Relaxed structures from a DFT study of vanadium (V, which isn't a vacancy) on Si's site next to interstitial H in SiC (P63mc); 4H polytype

They can include metastable forms, forms that only their symmetry keeps from distorting, and reference structures, such as a clean host or a free molecule. Many lattices were held, and may come from another functional. Learned potentials proposed many of the starting structures, and made any amorphous part.

A supercell with the defect (48 C, 1 H, 47 Si and 1 V atoms, charge +1, net moment 1 μB), relaxed in r2SCAN:
97
Lattice="9.2337 5.3311 0 -9.2337 5.3311 0 0 5.3311 10.0772" pbc="T T T"
Si -6.126 5.305 0.007
Si 3.083 5.348 0.002
Si -0.007 5.361 0.004
Si -4.603 7.997 0
Si -1.545 7.994 0.003
Si 1.538 7.996 -0.001
Si 4.614 7.992 0.005
Si -0.031 10.629 0.003
H 1.837 2.837 0.979
C -1.539 2.667 1.88
C -6.157 5.33 1.896
C -3.078 5.33 1.885
C 0.002 5.333 1.895
C 3.077 5.333 1.895
C 6.156 5.329 1.883
C -4.617 7.995 1.887
C -1.538 7.994 1.895
C 1.539 7.996 1.893
C 4.616 7.994 1.896
C 0.003 10.658 1.887
C 1.559 2.676 2.026
Si -0.013 1.771 2.506
Si -4.61 4.438 2.52
Si -1.54 4.443 2.515
Si 4.62 4.441 2.517
Si -3.076 7.105 2.516
Si 0.003 7.113 2.527
Si 3.077 7.112 2.527
Si 6.157 7.103 2.515
Si -1.543 9.771 2.517
Si 1.541 9.766 2.526
Si 1.542 4.476 2.56
Si -6.123 7.094 2.558
C -1.541 4.441 4.406
C 1.541 4.454 4.436
C -6.144 7.107 4.431
C -3.078 7.105 4.407
C 0.006 7.111 4.436
C 3.076 7.111 4.437
C 6.163 7.104 4.404
C -4.61 9.771 4.409
C -1.536 9.776 4.408
C 1.542 9.769 4.436
C 4.62 9.773 4.411
C 0.006 12.446 4.398
Si -3.077 5.332 5.034
Si -0.01 5.327 5.031
Si 3.091 5.326 5.031
Si -7.691 7.999 5.039
Si -4.609 7.998 5.041
Si -1.549 7.999 5.023
Si 4.632 7.997 5.025
Si 7.697 7.998 5.028
Si -3.075 10.664 5.033
Si -0.003 10.677 5.02
Si 3.088 10.668 5.034
Si 1.54 7.997 5.061
C -0.023 5.313 6.912
C -4.616 7.998 6.925
C -1.565 7.992 6.906
C 4.642 7.991 6.905
C -6.133 10.644 6.911
C -3.077 10.663 6.923
C -0.006 10.693 6.9
C 3.084 10.686 6.908
C 6.155 10.663 6.924
C -1.54 13.328 6.916
C 1.538 13.329 6.927
C 1.54 8 7.058
Si 1.539 6.103 7.5
Si 3.176 8.943 7.531
Si -0.104 8.951 7.513
Si -1.549 6.22 7.554
Si -6.15 8.869 7.561
Si -3.095 8.891 7.559
Si 6.168 8.889 7.556
Si -4.609 11.553 7.554
Si -1.549 11.565 7.556
Si 1.54 11.557 7.554
Si 4.624 11.562 7.559
Si -0.009 14.199 7.558
V 1.491 7.938 9.266
C 1.538 6.055 9.406
C -1.542 6.221 9.447
C -0.133 8.967 9.392
C 3.185 8.953 9.389
C -4.618 11.553 9.448
C 1.539 11.552 9.449
C -6.151 8.869 9.456
C -3.098 8.887 9.452
C 6.167 8.886 9.451
C -1.548 11.563 9.451
C 4.621 11.562 9.453
C -0.013 14.196 9.452
Si -1.57 7.995 10.076
Si -3.077 10.661 10.074
Si 6.151 10.659 10.072

A supercell with the defect (48 C, 1 H, 47 Si and 1 V atoms, charge +1, net moment 1 μB), relaxed in HSE06:
97
Lattice="9.2337 5.3311 0 -9.2337 5.3311 0 0 5.3311 10.0772" pbc="T T T"
Si -6.126 5.304 0.007
Si 3.082 5.348 0.001
Si -0.007 5.36 0.003
Si -1.545 7.993 0.003
Si 1.537 7.996 -0.001
Si 4.613 7.992 0.004
Si -0.031 10.629 0.003
H 1.843 2.848 0.984
C -1.539 2.667 1.879
C -6.156 5.33 1.896
C -3.078 5.33 1.885
C 0.002 5.333 1.895
C 3.077 5.333 1.896
C 6.156 5.329 1.883
C -4.618 7.995 1.887
C -1.538 7.994 1.895
C 1.539 7.996 1.894
C 4.616 7.994 1.896
C 0.004 10.658 1.887
C 1.56 2.677 2.027
Si -0.013 1.772 2.506
Si -4.61 4.438 2.52
Si -1.541 4.443 2.515
Si 4.621 4.441 2.517
Si -3.076 7.105 2.516
Si 0.003 7.113 2.527
Si 3.077 7.112 2.528
Si 6.157 7.103 2.514
Si -1.543 9.771 2.517
Si 1.542 9.766 2.526
Si 1.541 4.476 2.562
Si -6.123 7.094 2.56
C -1.541 4.441 4.406
C 1.541 4.454 4.438
C -6.144 7.107 4.432
C -3.079 7.104 4.407
C 0.006 7.111 4.437
C 3.076 7.111 4.438
C 6.163 7.104 4.404
C -4.61 9.77 4.409
C -1.536 9.775 4.408
C 1.542 9.768 4.437
C 4.62 9.773 4.411
C 0.006 12.447 4.398
Si -3.078 5.331 5.033
Si -0.011 5.326 5.031
Si 3.092 5.326 5.031
Si -7.691 7.999 5.039
Si -4.609 7.997 5.041
Si -1.55 7.998 5.021
Si 4.633 7.997 5.024
Si 7.697 7.998 5.028
Si -3.074 10.663 5.032
Si -0.003 10.677 5.019
Si 3.088 10.668 5.034
Si 1.539 7.996 5.063
C -0.024 5.313 6.912
C -4.615 7.998 6.925
C -1.566 7.992 6.904
C 4.642 7.991 6.904
C -6.132 10.644 6.911
C -3.077 10.663 6.923
C -0.006 10.694 6.899
C 3.084 10.686 6.908
C 6.154 10.663 6.924
C -1.54 13.328 6.916
C 1.538 13.329 6.928
C 1.539 8 7.064
Si 1.54 6.101 7.498
Si 3.178 8.944 7.529
Si -0.107 8.953 7.511
Si -1.549 6.22 7.554
Si -6.15 8.869 7.561
Si -3.095 8.891 7.559
Si 6.169 8.889 7.556
Si -4.609 11.553 7.554
Si -1.549 11.565 7.556
Si 1.54 11.557 7.554
Si 4.624 11.562 7.559
Si -0.009 14.199 7.558
V 1.491 7.937 9.264
C 1.538 6.061 9.405
C -1.542 6.221 9.447
C 3.18 8.949 9.388
C -0.129 8.963 9.39
C -4.617 11.553 9.448
C 1.538 11.553 9.449
C -6.151 8.87 9.456
C -3.098 8.887 9.452
C 6.166 8.885 9.451
C -1.548 11.562 9.451
C 4.62 11.561 9.453
C -0.013 14.197 9.452
Si -1.57 7.995 10.074
Si -3.076 10.661 10.073
Si 6.15 10.659 10.071
Si -4.603 13.327 10.076

A supercell with the defect (48 C, 1 H, 47 Si and 1 V atoms, charge +1, net moment 1 μB), relaxed in PBEsol:
97
Lattice="9.2337 5.3311 0 -9.2337 5.3311 0 0 5.3311 10.0772" pbc="T T T"
Si -1.574 2.66 0
Si -6.126 5.306 0.009
Si 3.081 5.348 0.005
Si -0.006 5.365 0.007
Si -4.605 7.994 0.001
Si -1.547 7.993 0.005
Si 1.536 7.998 0
Si 4.611 7.991 0.006
Si -0.031 10.63 0.004
H 1.921 2.878 0.952
C -1.54 2.668 1.879
C -6.157 5.329 1.898
C -3.079 5.33 1.886
C 0.001 5.334 1.897
C 3.077 5.334 1.897
C 6.156 5.328 1.884
C -4.617 7.995 1.888
C -1.538 7.994 1.897
C 1.538 7.995 1.894
C 4.615 7.993 1.898
C 0.004 10.657 1.888
C 1.564 2.679 1.994
Si -0.006 1.775 2.491
Si -4.611 4.438 2.521
Si -1.541 4.443 2.515
Si 4.62 4.441 2.518
Si -3.076 7.104 2.517
Si 0.003 7.114 2.53
Si 3.075 7.113 2.53
Si 6.157 7.103 2.515
Si -1.543 9.772 2.517
Si 1.541 9.764 2.528
Si 1.541 4.474 2.558
Si -6.125 7.094 2.557
C -1.542 4.441 4.406
C 1.54 4.452 4.436
C -6.146 7.107 4.431
C -3.079 7.105 4.408
C 0.006 7.111 4.437
C 3.075 7.111 4.439
C 6.163 7.104 4.404
C -4.61 9.77 4.409
C -1.536 9.776 4.409
C 1.541 9.767 4.438
C 4.62 9.772 4.412
C 0.009 12.448 4.389
Si -3.078 5.331 5.035
Si -0.011 5.326 5.031
Si 3.091 5.326 5.03
Si -7.691 7.999 5.038
Si -4.61 7.998 5.042
Si -1.549 7.999 5.023
Si 4.632 7.996 5.026
Si 7.699 7.997 5.026
Si -3.075 10.663 5.034
Si -0.002 10.679 5.017
Si 3.086 10.667 5.034
Si 1.539 7.996 5.069
C -0.025 5.313 6.914
C -4.617 7.997 6.926
C -1.566 7.99 6.908
C 4.641 7.988 6.906
C -6.132 10.644 6.912
C -3.077 10.662 6.924
C -0.005 10.694 6.9
C 3.081 10.685 6.91
C 6.153 10.662 6.925
C -1.54 13.327 6.914
C 1.537 13.329 6.927
C 1.541 8 7.06
Si 1.538 6.105 7.504
Si -0.102 8.949 7.511
Si 3.172 8.94 7.533
Si -1.55 6.219 7.556
Si -6.152 8.87 7.562
Si -3.097 8.89 7.56
Si 6.167 8.888 7.557
Si -4.61 11.552 7.555
Si -1.55 11.564 7.556
Si 1.539 11.557 7.555
Si 4.622 11.56 7.56
Si -0.01 14.199 7.559
V 1.475 7.941 9.257
C 1.538 6.06 9.409
C -1.544 6.219 9.448
C 3.173 8.945 9.395
C -0.132 8.965 9.399
C -4.617 11.552 9.449
C -6.152 8.87 9.457
C -3.1 8.885 9.452
C 6.163 8.884 9.451
C -1.549 11.562 9.451
C 1.538 11.554 9.45
C 4.618 11.559 9.454
C -0.015 14.196 9.452
Si -3.077 10.66 10.074
Si 6.149 10.658 10.072

A supercell with the defect (48 C, 1 H, 47 Si and 1 V atoms, charge +1, net moment 1 μB), relaxed in RPBE:
97
Lattice="9.2337 5.3311 0 -9.2337 5.3311 0 0 5.3311 10.0772" pbc="T T T"
Si -1.576 2.661 -0.001
Si -6.125 5.304 0.008
Si 3.082 5.349 0.004
Si -0.007 5.366 0.006
Si -4.603 7.995 0
Si -1.547 7.993 0.004
Si 1.537 7.997 0
Si 4.612 7.991 0.006
Si -0.032 10.627 0.003
H 1.906 2.874 0.968
C -1.54 2.668 1.879
C -6.157 5.329 1.898
C -3.079 5.33 1.885
C 0.001 5.334 1.896
C 3.077 5.334 1.897
C 6.156 5.328 1.883
C -4.617 7.995 1.888
C -1.538 7.994 1.896
C 1.538 7.995 1.894
C 4.615 7.993 1.897
C 0.004 10.657 1.887
C 1.564 2.679 2.002
Si -0.008 1.774 2.493
Si -4.61 4.438 2.521
Si -1.541 4.443 2.515
Si 4.62 4.441 2.518
Si -3.076 7.105 2.517
Si 0.003 7.114 2.529
Si 3.076 7.113 2.53
Si 6.157 7.103 2.515
Si -1.543 9.772 2.517
Si 1.541 9.765 2.527
Si 1.541 4.476 2.56
Si -6.123 7.093 2.559
C -1.542 4.441 4.406
C 1.54 4.453 4.437
C -6.146 7.107 4.431
C -3.079 7.105 4.408
C 0.006 7.111 4.437
C 3.075 7.111 4.438
C 6.164 7.104 4.404
C -4.61 9.77 4.409
C -1.536 9.776 4.408
C 1.542 9.767 4.437
C 4.62 9.772 4.412
C 0.009 12.448 4.39
Si -3.078 5.331 5.035
Si -0.011 5.327 5.031
Si 3.091 5.326 5.03
Si -7.691 7.999 5.039
Si -4.609 7.998 5.041
Si -1.549 7.999 5.022
Si 4.632 7.996 5.025
Si 7.698 7.997 5.026
Si -3.074 10.663 5.033
Si -0.002 10.678 5.017
Si 3.087 10.667 5.034
Si 1.539 7.996 5.067
C -0.026 5.313 6.913
C -4.617 7.997 6.925
C -1.567 7.99 6.906
C 4.642 7.988 6.905
C -6.131 10.644 6.911
C -3.077 10.662 6.924
C -0.005 10.695 6.899
C 3.082 10.686 6.909
C 6.153 10.662 6.924
C -1.54 13.327 6.914
C 1.537 13.329 6.927
C 1.54 8 7.055
Si 1.539 6.105 7.502
Si -0.103 8.95 7.51
Si 3.173 8.94 7.532
Si -1.55 6.219 7.555
Si -6.151 8.87 7.562
Si -3.096 8.891 7.56
Si 6.167 8.888 7.556
Si -4.61 11.552 7.555
Si -1.55 11.565 7.556
Si 1.539 11.557 7.555
Si 4.622 11.561 7.56
Si -0.01 14.199 7.559
V 1.477 7.939 9.272
C 1.538 6.051 9.409
C -1.543 6.22 9.448
C 3.181 8.949 9.394
C -0.139 8.969 9.397
C -4.618 11.552 9.449
C 1.538 11.552 9.45
C -6.152 8.868 9.456
C -3.101 8.886 9.452
C 6.165 8.885 9.451
C -1.55 11.563 9.451
C 4.62 11.56 9.453
C -0.015 14.194 9.451
Si -3.078 10.66 10.074
Si 6.15 10.658 10.072
